Relaxed structures: Pbcn Rh2S3(100) on F-43m InP(100)

1 cell of Rh2S3(100) on 2 of InP(100), with [001] along [001]; the film is strained by −1.7% and −4.2% in the plane and +2.2% along its normal. The learned potential PET-MAD placed the film on the substrate, for up to three pairs of terminations. DFT then relaxed up to 6 Å on each side of the interface, with the rest of the substrate held and the rest of the film rigid, and the same atoms of each slab alone.

The interface (16 In, 16 P, 24 Rh and 36 S atoms), relaxed in r2SCAN+rVV10:
92
Lattice="4.162 4.162 0 -4.162 4.162 0 0 0 60.48" pbc="T T F"
In -0.001 0.005 6.582
P 0.001 2.387 6.79
P 0.001 5.946 6.787
In -2.08 6.242 8.342
In 2.078 6.242 8.343
P -2.088 4.161 9.83
P 2.088 4.16 9.831
In 0 0 11.294
In 0 4.162 11.294
P 0 2.081 12.766
P 0 6.243 12.766
In -2.081 2.081 14.237
In 2.081 2.081 14.237
P -2.081 4.162 15.709
P 2.081 4.162 15.709
In 0 0 17.18
In 0 4.162 17.18
P 0 2.081 18.652
P 0 6.243 18.652
In -2.081 2.081 20.123
In 2.081 2.081 20.123
P -2.081 4.162 21.595
P 2.081 4.162 21.595
In 0 0 23.066
In 0 4.162 23.066
P 0.016 2.083 24.507
P -0.072 6.236 24.57
In -2.058 2.105 25.933
In 1.974 2.155 26.123
P -2.105 4.105 27.488
P 2.51 4.245 27.494
In 0.148 4.754 28.14
S 0.896 1.795 29.567
S -0.151 7.017 29.591
Rh 1.969 3.798 29.95
Rh -2.319 3.906 29.92
S 2.302 5.887 30.816
S -0.246 4.227 30.885
Rh 0.162 2.086 31.816
Rh 0.166 6.261 31.819
S 2.25 3.046 32.236
S -3.036 4.189 32.235
S -0.978 2.106 33.896
S 0.174 5.121 33.896
Rh -1.922 4.168 34.298
Rh 2.231 4.179 34.295
S 1.881 2.143 35.224
S 0.207 7.982 35.227
Rh -0.147 1.798 36.159
Rh -0.135 5.944 36.155
S -1.102 3.859 36.552
S 1.919 4.993 36.552
S 0.978 1.78 38.23
S -0.162 7.074 38.231
Rh -2.233 3.877 38.624
Rh 1.945 3.865 38.629
S -0.202 4.223 39.559
S 2.289 5.903 39.558
Rh 0.156 2.086 40.493
Rh 0.142 6.26 40.491
S 2.25 3.049 40.888
S -3.053 4.185 40.887
S -0.97 2.103 42.566
S 0.167 5.131 42.565
Rh -1.927 4.167 42.961
Rh 2.224 4.179 42.96
S 1.881 2.143 43.892
S 0.207 7.982 43.895
Rh -0.147 1.798 44.828
Rh -0.135 5.944 44.824
S -1.102 3.859 45.22
S 1.919 4.993 45.221
S 0.978 1.78 46.899
S -0.162 7.074 46.899
Rh -2.233 3.877 47.293
Rh 1.945 3.865 47.297
S -0.202 4.223 48.227
S 2.289 5.903 48.227
Rh 0.166 2.081 49.161
Rh 0.142 6.263 49.162
S 2.252 3.053 49.561
S -3.05 4.19 49.559
S -1.011 2.108 51.161
S 0.171 5.09 51.163
Rh -1.919 4.164 51.607
Rh 2.226 4.18 51.609
S 1.789 2.147 52.591
S 0.21 7.89 52.587
Rh -0.317 1.756 53.323
Rh -0.179 5.787 53.323
S -1.161 3.796 53.902
S 1.855 4.936 53.905

The strained slab of Pbcn Rh2S3(100) alone (24 Rh and 36 S atoms), relaxed in r2SCAN+rVV10:
60
Lattice="4.162 4.162 0 -4.162 4.162 0 0 0 38.4" pbc="T T F"
S 0.924 1.728 7.035
S -0.19 7.003 7.034
Rh 1.926 3.704 7.594
Rh -2.377 3.844 7.594
S -0.26 4.213 8.345
S 2.296 5.82 8.345
Rh 0.163 2.066 9.338
Rh 0.148 6.241 9.337
S 2.251 3.003 9.731
S -3.077 4.167 9.731
S -0.972 2.093 11.375
S 0.175 5.106 11.373
Rh -1.91 4.147 11.763
Rh 2.23 4.17 11.764
S 1.884 2.128 12.698
S 0.21 7.967 12.702
Rh -0.144 1.783 13.634
Rh -0.132 5.929 13.63
S -1.099 3.845 14.027
S 1.922 4.978 14.027
S 0.981 1.765 15.705
S -0.16 7.059 15.706
Rh -2.23 3.862 16.099
Rh 1.948 3.85 16.104
S -0.199 4.208 17.034
S 2.292 5.889 17.033
Rh 0.159 2.071 17.968
Rh 0.145 6.245 17.966
S 2.253 3.035 18.363
S -3.05 4.17 18.362
S -0.967 2.088 20.041
S 0.17 5.117 20.04
Rh -1.924 4.152 20.436
Rh 2.227 4.164 20.435
S 1.884 2.128 21.367
S 0.21 7.967 21.37
Rh -0.144 1.783 22.303
Rh -0.132 5.929 22.299
S -1.099 3.845 22.695
S 1.922 4.978 22.696
S 0.981 1.765 24.374
S -0.16 7.059 24.374
Rh -2.23 3.862 24.768
Rh 1.948 3.85 24.772
S -0.199 4.208 25.702
S 2.292 5.889 25.702
Rh 0.169 2.066 26.636
Rh 0.145 6.248 26.637
S 2.254 3.038 27.036
S -3.047 4.175 27.034
S -1.008 2.093 28.636
S 0.174 5.076 28.638
Rh -1.916 4.149 29.082
Rh 2.229 4.165 29.084
S 1.792 2.132 30.066
S 0.213 7.875 30.062
Rh -0.314 1.742 30.798
Rh -0.176 5.772 30.798
S -1.158 3.781 31.377
S 1.858 4.922 31.38

The interface (16 In, 16 P, 24 Rh and 36 S atoms), relaxed in r2SCAN+rVV10:
92
Lattice="4.162 4.162 0 -4.162 4.162 0 0 0 64" pbc="T T F"
P 0.004 6.188 7.398
In -1.606 6.25 9.221
In 1.603 6.253 9.231
P -2.086 4.17 10.632
P 2.081 4.167 10.629
In -0.003 0.025 12.127
In -0.002 4.137 12.123
P 0 2.081 13.592
P 0 6.243 13.592
In -2.081 2.081 15.063
In 2.081 2.081 15.063
P -2.081 4.162 16.535
P 2.081 4.162 16.535
In 0 0 18.006
In 0 4.162 18.006
P 0 2.081 19.478
P 0 6.243 19.478
In -2.081 2.081 20.949
In 2.081 2.081 20.949
P -2.081 4.162 22.421
P 2.081 4.162 22.421
In 0 0 23.892
In 0 4.162 23.892
P 0 2.081 25.364
P 0 6.243 25.364
In -2.069 2.08 26.838
In 2.068 2.092 26.837
P -2.171 4.167 28.291
P 2.134 4.165 28.313
In -0.029 4.243 29.608
In -0.009 8.29 29.927
P 0.013 2.246 31.071
S 0.025 6.088 31.263
S -2.733 4.288 32.361
Rh 2.026 2.259 32.453
Rh -1.798 2.221 32.689
S 2.646 4.253 33.496
S 0.147 2.621 33.712
Rh -3.573 4.624 34.55
Rh 0.599 4.687 34.629
S -1.442 5.662 34.944
S 1.509 6.74 34.974
S 0.569 3.511 36.611
S 3.582 4.674 36.611
Rh -1.516 2.579 37.021
Rh -1.534 6.746 37.018
S -1.887 4.724 37.95
S 0.601 6.401 37.953
Rh -3.915 4.379 38.886
Rh 0.259 4.364 38.882
S -0.708 2.279 39.279
S 2.313 3.412 39.279
S -2.79 4.361 40.957
S 0.231 5.493 40.958
Rh -1.839 2.296 41.351
Rh -1.823 6.447 41.355
S 0.192 2.642 42.285
S 2.683 4.323 42.285
Rh -3.612 4.668 43.22
Rh 0.536 4.679 43.218
S -1.518 5.631 43.615
S 1.503 6.766 43.614
S 0.561 3.551 45.291
S 3.586 4.684 45.292
Rh -1.533 2.586 45.688
Rh -1.545 6.76 45.686
S -1.887 4.724 46.619
S 0.601 6.401 46.622
Rh -3.915 4.379 47.555
Rh 0.259 4.364 47.551
S -0.708 2.279 47.947
S 2.313 3.412 47.948
S -2.79 4.361 49.626
S 0.231 5.493 49.626
Rh -1.839 2.296 50.02
Rh -1.823 6.447 50.024
S 0.192 2.642 50.954
S 2.683 4.323 50.954
Rh -3.603 4.662 51.888
Rh 0.536 4.682 51.889
S -1.517 5.634 52.288
S 1.506 6.771 52.286
S 0.565 3.51 53.889
S 3.545 4.689 53.888
Rh -1.525 2.583 54.334
Rh -1.543 6.761 54.336
S -1.979 4.728 55.317
S 0.604 6.309 55.314
Rh 0.077 0.176 56.05
Rh 0.215 4.206 56.05
S -0.767 2.215 56.629
S 2.249 3.356 56.632
